Relaxed structures: Ni3Sn2 with Al on 2 of 8 Sn sites

The cell and atoms relaxed within their starting symmetry. The learned potential PET-MAD chose the sites of any additives.

The crystal (Al2Ni12Sn6), relaxed in r2SCAN:
{"group": "Pmc2_1", "cell": {"a": 5.116, "b": 8.024, "c": 6.954}, "sites": [["Al", "2a", 0, 0.3534, 0.4366], ["Ni", "2a", 0, 0.3836, 0.0975], ["Ni", "2b", 0.5, 0.1217, 0.9081], ["Ni", "4c", 0.2388, 0.3744, 0.7608], ["Ni", "4c", 0.25, 0.134, 0.2402], ["Sn", "2a", 0, 0.1078, 0.9035], ["Sn", "2b", 0.5, 0.1619, 0.5568], ["Sn", "2b", 0.5, 0.3948, 0.0955]]}
